Relaxed structures from a DFT study of Ni(acac)2 adsorbed on Al/Ni-terminated NiAl(110)

They can include metastable forms and reference structures, such as a clean host or a free molecule. Learned potentials proposed many of the starting structures, and made any amorphous part.

A slab (Al56C10H14Ni57O4, net moment 1.3 μB), relaxed in rev-vdW-DF2 with the first 56 atoms held:
141
Lattice="14.112 0 0 -4.704 11.6418 0 0 0 25" pbc="T T F"
Ni 0 0 6
Ni 7.056 0 6
Al 4.704 0.832 6
Al 11.76 0.832 6
Ni 2.352 1.663 6
Ni 9.408 1.663 6
Al 0 2.495 6
Al 7.056 2.495 6
Ni 4.704 3.326 6
Ni 11.76 3.326 6
Al 2.352 4.158 6
Al 9.408 4.158 6
Ni 0 4.989 6
Ni 7.056 4.989 6
Al -2.352 5.821 6
Al 4.704 5.821 6
Ni 2.352 6.652 6
Ni 9.408 6.652 6
Al 0 7.484 6
Al 7.056 7.484 6
Ni -2.352 8.316 6
Ni 4.704 8.316 6
Al 2.352 9.147 6
Al 9.408 9.147 6
Ni 0 9.979 6
Ni 7.056 9.979 6
Al -2.352 10.81 6
Al 4.704 10.81 6
Ni 3.528 0 8.037
Ni 10.584 0 8.037
Al 1.176 0.832 8.037
Al 8.232 0.832 8.037
Ni 5.88 1.663 8.037
Ni 12.936 1.663 8.037
Al 3.528 2.495 8.037
Al 10.584 2.495 8.037
Ni 1.176 3.326 8.037
Ni 8.232 3.326 8.037
Al -1.176 4.158 8.037
Al 5.88 4.158 8.037
Ni 3.528 4.989 8.037
Ni 10.584 4.989 8.037
Al 1.176 5.821 8.037
Al 8.232 5.821 8.037
Ni -1.176 6.652 8.037
Ni 5.88 6.652 8.037
Al 3.528 7.484 8.037
Al 10.584 7.484 8.037
Ni 1.176 8.316 8.037
Ni 8.232 8.316 8.037
Al -1.176 9.147 8.037
Al 5.88 9.147 8.037
Ni -3.528 9.979 8.037
Ni 3.528 9.979 8.037
Al 1.176 10.81 8.037
Al 8.232 10.81 8.037
Ni 2.353 1.669 10.046
Ni 4.702 3.326 10.046
Ni 0.011 4.99 10.037
Ni 7.043 4.979 10.03
Al -2.336 5.827 10.046
Ni 2.352 6.652 10.046
Ni 9.408 6.652 10.015
Al 7.04 7.478 10.046
Ni -2.339 8.326 10.03
Ni 4.693 8.315 10.037
Ni 0.002 9.979 10.046
Ni 2.351 11.636 10.046
Al 4.704 0.832 10.076
Al 11.76 0.832 10.07
Ni 9.416 1.67 10.072
Al 0.002 2.496 10.074
Al 7.047 2.482 10.056
Ni 11.746 3.311 10.086
Al 2.357 4.16 10.07
Al 9.404 4.154 10.069
Al 4.699 5.82 10.075
Al 0.005 7.485 10.075
Al 2.347 9.144 10.07
Al 9.412 9.15 10.069
Ni 7.07 9.994 10.086
Al -2.343 10.823 10.056
Al 4.702 10.809 10.075
Ni 9.4 11.635 10.072
Ni 10.605 5.021 11.942
Ni 8.21 8.284 11.942
Ni 10.601 0.029 11.999
Ni 12.919 1.634 11.999
Ni 5.883 1.667 11.999
Ni 1.196 3.338 11.995
Ni 8.201 3.31 11.963
Ni 3.529 4.99 12.004
Ni -1.179 6.654 11.993
Ni 5.883 6.651 11.993
Ni 1.175 8.315 12.003
Ni -3.497 9.995 11.962
Ni 3.508 9.967 11.995
Ni -1.178 11.638 11.999
Al 8.232 5.809 12.143
Al 10.584 7.495 12.143
Al 1.178 0.845 12.198
Al 8.23 0.818 12.198
Al 3.531 2.492 12.204
Al -1.152 4.163 12.165
Al 5.876 4.16 12.2
Al 1.177 5.824 12.201
Al 3.527 7.481 12.201
Al -1.171 9.145 12.2
Al 5.857 9.142 12.165
Al 1.173 10.813 12.204
Al 10.555 2.53 12.411
Al 8.262 10.774 12.41
Ni 11.761 0.831 14.14
O 10.724 2.58 14.293
O 8.095 10.724 14.292
H 9.805 5.137 14.538
H 9.02 8.171 14.538
C 10.982 3.5 15.213
C 7.84 9.805 15.214
O 10.3 0.131 15.323
O 13.224 1.53 15.322
C 9.889 4.492 15.435
C 8.935 8.815 15.436
H 8.925 3.972 15.538
H 9.898 9.338 15.538
H 1.081 3.543 15.632
H 3.63 9.756 15.64
C -0.84 2.672 15.847
C 12.171 3.588 15.9
C 6.652 9.717 15.903
C 5.55 10.631 15.85
H 10.08 5.122 16.313
H 8.746 8.185 16.314
C 0.476 3.097 16.442
C 4.235 10.205 16.448
H 12.281 4.446 16.563
H 6.545 8.86 16.569
H 1.021 2.223 16.82
H 3.689 11.08 16.824
H 0.359 3.85 17.232
H 4.355 9.455 17.239

A slab (Al56C10H14Ni57O4, net moment 1.3 μB), relaxed in rev-vdW-DF2 with the first 56 atoms held:
141
Lattice="14.112 0 0 -4.704 11.6418 0 0 0 25" pbc="T T F"
Ni 0 0 6
Ni 7.056 0 6
Al 4.704 0.832 6
Al 11.76 0.832 6
Ni 2.352 1.663 6
Ni 9.408 1.663 6
Al 0 2.495 6
Al 7.056 2.495 6
Ni 4.704 3.326 6
Ni 11.76 3.326 6
Al 2.352 4.158 6
Al 9.408 4.158 6
Ni 0 4.989 6
Ni 7.056 4.989 6
Al -2.352 5.821 6
Al 4.704 5.821 6
Ni 2.352 6.652 6
Ni 9.408 6.652 6
Al 0 7.484 6
Al 7.056 7.484 6
Ni -2.352 8.316 6
Ni 4.704 8.316 6
Al 2.352 9.147 6
Al 9.408 9.147 6
Ni 0 9.979 6
Ni 7.056 9.979 6
Al -2.352 10.81 6
Al 4.704 10.81 6
Ni 3.528 0 8.037
Ni 10.584 0 8.037
Al 1.176 0.832 8.037
Al 8.232 0.832 8.037
Ni 5.88 1.663 8.037
Ni 12.936 1.663 8.037
Al 3.528 2.495 8.037
Al 10.584 2.495 8.037
Ni 1.176 3.326 8.037
Ni 8.232 3.326 8.037
Al -1.176 4.158 8.037
Al 5.88 4.158 8.037
Ni 3.528 4.989 8.037
Ni 10.584 4.989 8.037
Al 1.176 5.821 8.037
Al 8.232 5.821 8.037
Ni -1.176 6.652 8.037
Ni 5.88 6.652 8.037
Al 3.528 7.484 8.037
Al 10.584 7.484 8.037
Ni 1.176 8.316 8.037
Ni 8.232 8.316 8.037
Al -1.176 9.147 8.037
Al 5.88 9.147 8.037
Ni -3.528 9.979 8.037
Ni 3.528 9.979 8.037
Al 1.176 10.81 8.037
Al 8.232 10.81 8.037
Ni 2.354 1.669 10.046
Ni 4.702 3.326 10.046
Ni 0.011 4.99 10.037
Ni 7.043 4.979 10.03
Al -2.336 5.827 10.046
Ni 2.352 6.653 10.046
Ni 9.408 6.652 10.015
Al 7.04 7.478 10.046
Ni -2.339 8.326 10.03
Ni 4.693 8.315 10.037
Ni 0.002 9.979 10.046
Ni 2.351 11.637 10.047
Al 4.704 0.832 10.076
Al 11.76 0.831 10.069
Ni 9.416 1.67 10.071
Al 0.002 2.495 10.074
Al 7.047 2.482 10.056
Ni 11.746 3.311 10.086
Al 2.357 4.161 10.07
Al 9.404 4.154 10.069
Al 4.699 5.82 10.075
Al 0.005 7.485 10.074
Al 2.347 9.145 10.07
Al 9.412 9.15 10.07
Ni 7.07 9.993 10.087
Al -2.343 10.823 10.055
Al 4.702 10.81 10.075
Ni 9.4 11.635 10.072
Ni 10.606 5.021 11.942
Ni 8.209 8.283 11.943
Ni 10.601 0.03 12
Ni 12.918 1.633 11.998
Ni 5.883 1.667 11.999
Ni 1.197 3.338 11.994
Ni 8.202 3.31 11.963
Ni 3.529 4.99 12.003
Ni -1.179 6.654 11.992
Ni 5.883 6.651 11.993
Ni 1.175 8.315 12.003
Ni -3.496 9.995 11.962
Ni 3.508 9.967 11.995
Ni -1.178 11.638 11.999
Al 8.232 5.809 12.144
Al 10.584 7.495 12.143
Al 1.178 0.845 12.197
Al 8.231 0.818 12.198
Al 3.531 2.492 12.204
Al -1.152 4.162 12.164
Al 5.876 4.16 12.2
Al 1.177 5.824 12.201
Al 3.527 7.481 12.201
Al -1.171 9.145 12.2
Al 5.856 9.143 12.165
Al 1.173 10.813 12.204
Al 10.555 2.531 12.411
Al 8.263 10.773 12.409
Ni 11.763 0.833 14.138
O 10.728 2.585 14.293
O 8.094 10.723 14.289
H 9.806 5.134 14.535
H 9.022 8.173 14.546
C 10.992 3.505 15.211
C 7.867 9.82 15.231
O 13.23 1.529 15.315
O 10.326 0.146 15.356
C 9.902 4.499 15.437
C 8.964 8.829 15.436
H 9.931 9.349 15.505
H 1.092 3.542 15.622
H 8.94 3.979 15.557
C -0.829 2.671 15.839
H 3.674 9.772 15.808
C 12.185 3.591 15.894
C 5.597 10.663 15.918
C 6.701 9.75 15.961
H 10.104 5.136 16.307
H 8.796 8.213 16.328
C 0.489 3.093 16.432
H 12.299 4.449 16.556
H 6.613 8.908 16.648
C 4.305 10.255 16.575
H 1.034 2.216 16.803
H 3.769 11.142 16.936
H 0.375 3.842 17.225
H 4.456 9.536 17.391

A slab (Al56C10H14Ni57O4, net moment 1.4 μB), relaxed in rev-vdW-DF2 with the first 56 atoms held:
141
Lattice="14.112 0 0 -4.704 11.6418 0 0 0 25" pbc="T T F"
Ni 0 0 6
Ni 7.056 0 6
Al 4.704 0.832 6
Al 11.76 0.832 6
Ni 2.352 1.663 6
Ni 9.408 1.663 6
Al 0 2.495 6
Al 7.056 2.495 6
Ni 4.704 3.326 6
Ni 11.76 3.326 6
Al 2.352 4.158 6
Al 9.408 4.158 6
Ni 0 4.989 6
Ni 7.056 4.989 6
Al -2.352 5.821 6
Al 4.704 5.821 6
Ni 2.352 6.652 6
Ni 9.408 6.652 6
Al 0 7.484 6
Al 7.056 7.484 6
Ni -2.352 8.316 6
Ni 4.704 8.316 6
Al 2.352 9.147 6
Al 9.408 9.147 6
Ni 0 9.979 6
Ni 7.056 9.979 6
Al -2.352 10.81 6
Al 4.704 10.81 6
Ni 3.528 0 8.037
Ni 10.584 0 8.037
Al 1.176 0.832 8.037
Al 8.232 0.832 8.037
Ni 5.88 1.663 8.037
Ni 12.936 1.663 8.037
Al 3.528 2.495 8.037
Al 10.584 2.495 8.037
Ni 1.176 3.326 8.037
Ni 8.232 3.326 8.037
Al -1.176 4.158 8.037
Al 5.88 4.158 8.037
Ni 3.528 4.989 8.037
Ni 10.584 4.989 8.037
Al 1.176 5.821 8.037
Al 8.232 5.821 8.037
Ni -1.176 6.652 8.037
Ni 5.88 6.652 8.037
Al 3.528 7.484 8.037
Al 10.584 7.484 8.037
Ni 1.176 8.316 8.037
Ni 8.232 8.316 8.037
Al -1.176 9.147 8.037
Al 5.88 9.147 8.037
Ni -3.528 9.979 8.037
Ni 3.528 9.979 8.037
Al 1.176 10.81 8.037
Al 8.232 10.81 8.037
Ni 0.002 0.002 10.034
Ni 2.355 1.663 10.043
Al 0.013 2.508 10.047
Ni 4.7 3.326 10.038
Ni 0.006 4.996 10.035
Ni 7.054 4.994 10.031
Ni 2.352 6.65 10.043
Ni 9.408 6.662 10.039
Ni -2.355 8.318 10.046
Ni 4.701 8.313 10.034
Al 2.334 9.139 10.045
Ni -0.011 9.977 10.035
Ni 7.052 9.982 10.044
Ni 7.071 0.012 10.074
Al 4.7 0.827 10.063
Al 11.763 0.839 10.059
Ni 9.407 1.666 10.14
Al 7.053 2.496 10.066
Ni 11.744 3.318 10.074
Al 2.355 4.16 10.073
Al 9.409 4.164 10.067
Al -2.346 5.826 10.061
Al 4.705 5.82 10.077
Al -0.003 7.485 10.071
Al 7.054 7.487 10.073
Al 9.404 9.152 10.073
Al -2.356 10.81 10.074
Al 4.697 10.811 10.062
Ni 12.971 1.686 11.938
Ni 3.493 9.949 11.938
Ni 3.525 0.003 11.997
Ni 10.586 0.007 11.953
Ni 5.87 1.66 11.977
Ni 1.181 3.326 11.995
Ni 8.231 3.326 11.968
Ni 3.529 4.987 12.003
Ni 10.592 5.007 11.976
Ni -1.179 6.662 11.997
Ni 5.882 6.657 12.001
Ni 1.175 8.309 11.994
Ni 8.22 8.326 11.998
Ni -3.536 9.981 12.002
Al 1.181 0.833 12.176
Al 3.528 2.497 12.193
Al -1.154 4.174 12.156
Al 5.886 4.155 12.191
Al 1.175 5.82 12.199
Al 8.233 5.82 12.191
Al 3.527 7.478 12.175
Al 10.576 7.493 12.191
Al -1.18 9.151 12.199
Al 5.871 9.152 12.207
Al 1.154 10.794 12.154
Al 8.232 10.819 12.205
Al 8.201 0.833 12.411
Al 10.593 2.53 12.408
O 8.428 0.647 14.324
O 10.677 2.286 14.325
Ni 10.425 0.276 14.431
H 5.821 1.101 14.639
H 11.043 4.909 14.626
O 12.303 0.06 14.972
O 5.353 10.061 14.958
C 7.613 0.09 15.215
C 11.457 2.899 15.212
H 0.99 0.921 15.283
H 3.765 7.642 15.26
C 11.053 4.295 15.547
C 6.406 0.898 15.557
C 12.992 0.952 15.555
C 4.3 9.679 15.555
C 12.559 2.296 15.778
C 3.153 10.5 15.784
H 6.723 1.882 15.939
H 10.018 4.294 15.925
C 0.252 0.558 16.022
C 4.269 8.255 16.031
H 5.289 7.871 16.15
H -4.366 11.109 16.082
H 5.767 0.397 16.294
H 11.722 4.755 16.284
H -0.943 2.907 16.443
H 2.391 10.107 16.456
H 0.502 1.022 16.986
H 3.697 8.145 16.962

A slab (Al56C10H14Ni57O4, net moment 1.3 μB), relaxed in rev-vdW-DF2 with the first 56 atoms held:
141
Lattice="14.112 0 0 -4.704 11.6418 0 0 0 25" pbc="T T F"
Ni 0 0 6
Ni 7.056 0 6
Al 4.704 0.832 6
Al 11.76 0.832 6
Ni 2.352 1.663 6
Ni 9.408 1.663 6
Al 0 2.495 6
Al 7.056 2.495 6
Ni 4.704 3.326 6
Ni 11.76 3.326 6
Al 2.352 4.158 6
Al 9.408 4.158 6
Ni 0 4.989 6
Ni 7.056 4.989 6
Al -2.352 5.821 6
Al 4.704 5.821 6
Ni 2.352 6.652 6
Ni 9.408 6.652 6
Al 0 7.484 6
Al 7.056 7.484 6
Ni -2.352 8.316 6
Ni 4.704 8.316 6
Al 2.352 9.147 6
Al 9.408 9.147 6
Ni 0 9.979 6
Ni 7.056 9.979 6
Al -2.352 10.81 6
Al 4.704 10.81 6
Ni 3.528 0 8.037
Ni 10.584 0 8.037
Al 1.176 0.832 8.037
Al 8.232 0.832 8.037
Ni 5.88 1.663 8.037
Ni 12.936 1.663 8.037
Al 3.528 2.495 8.037
Al 10.584 2.495 8.037
Ni 1.176 3.326 8.037
Ni 8.232 3.326 8.037
Al -1.176 4.158 8.037
Al 5.88 4.158 8.037
Ni 3.528 4.989 8.037
Ni 10.584 4.989 8.037
Al 1.176 5.821 8.037
Al 8.232 5.821 8.037
Ni -1.176 6.652 8.037
Ni 5.88 6.652 8.037
Al 3.528 7.484 8.037
Al 10.584 7.484 8.037
Ni 1.176 8.316 8.037
Ni 8.232 8.316 8.037
Al -1.176 9.147 8.037
Al 5.88 9.147 8.037
Ni -3.528 9.979 8.037
Ni 3.528 9.979 8.037
Al 1.176 10.81 8.037
Al 8.232 10.81 8.037
Ni 7.056 0.01 10.041
Ni 2.342 1.656 10.031
Ni 9.405 1.667 10.047
Al -0.019 2.486 10.048
Ni 4.702 3.328 10.036
Ni 11.751 3.325 10.038
Ni 7.066 4.996 10.03
Ni 9.41 6.653 10.044
Al 7.07 7.499 10.048
Ni -2.358 8.314 10.038
Ni -0.004 9.986 10.028
Ni 7.06 9.986 10.036
Ni 9.407 11.639 10.043
Al 4.703 0.833 10.075
Al 11.756 0.833 10.072
Al 7.054 2.498 10.074
Al 2.345 4.158 10.068
Al 9.407 4.158 10.074
Ni 0.006 4.995 10.069
Al 4.707 5.829 10.067
Al 11.754 5.815 10.062
Al -0.004 7.483 10.063
Ni 4.696 8.315 10.068
Al 9.41 9.149 10.073
Al 2.356 9.154 10.064
Al -2.353 10.807 10.077
Al 4.71 10.818 10.062
Ni 2.353 6.653 10.151
Ni 1.136 3.286 11.946
Ni 5.93 6.678 11.947
Ni 3.525 0.001 12.003
Ni 10.58 0.011 11.999
Ni 5.868 1.675 12.006
Ni 12.934 1.659 11.994
Ni 8.229 3.333 12.004
Ni 3.545 4.969 11.97
Ni 10.582 4.994 11.998
Ni -1.193 6.65 11.972
Ni 1.171 8.326 11.953
Ni 8.235 8.318 11.994
Ni -3.529 9.976 12.002
Ni 3.536 10.002 11.974
Al 1.169 0.82 12.191
Al 8.225 0.842 12.196
Al 3.512 2.491 12.159
Al 10.582 2.499 12.2
Al -1.198 4.146 12.176
Al 5.888 4.17 12.158
Al 8.243 5.825 12.193
Al 10.584 7.487 12.197
Al -1.171 9.143 12.19
Al 5.898 9.167 12.175
Al 1.175 10.81 12.193
Al 8.23 10.811 12.199
Al 3.563 7.506 12.348
Al 1.148 5.795 12.35
O 1.377 5.732 14.258
O 3.542 7.272 14.255
Ni 3.374 5.221 14.488
H -1.169 6.396 14.825
H 3.766 9.892 14.82
H 3.096 0.674 14.971
O 2.894 3.469 15.027
H 7.774 4.022 14.978
O 5.185 5.122 15.03
C 0.907 6.556 15.177
C 2.923 7.989 15.176
C 3.707 2.628 15.569
C 5.728 4.086 15.571
C 1.647 7.649 15.634
C -0.462 6.257 15.67
C 3.66 9.181 15.667
C 5.064 2.875 15.825
C 3.118 1.284 15.895
C 7.189 4.22 15.897
H -0.536 5.198 15.962
H 4.683 8.899 15.962
H 2.081 1.398 16.236
H 7.413 5.248 16.212
H 5.644 2.071 16.279
H 1.206 8.27 16.413
H -0.763 6.905 16.502
H 3.146 9.68 16.497
H 3.712 0.746 16.645
H 7.51 3.506 16.666
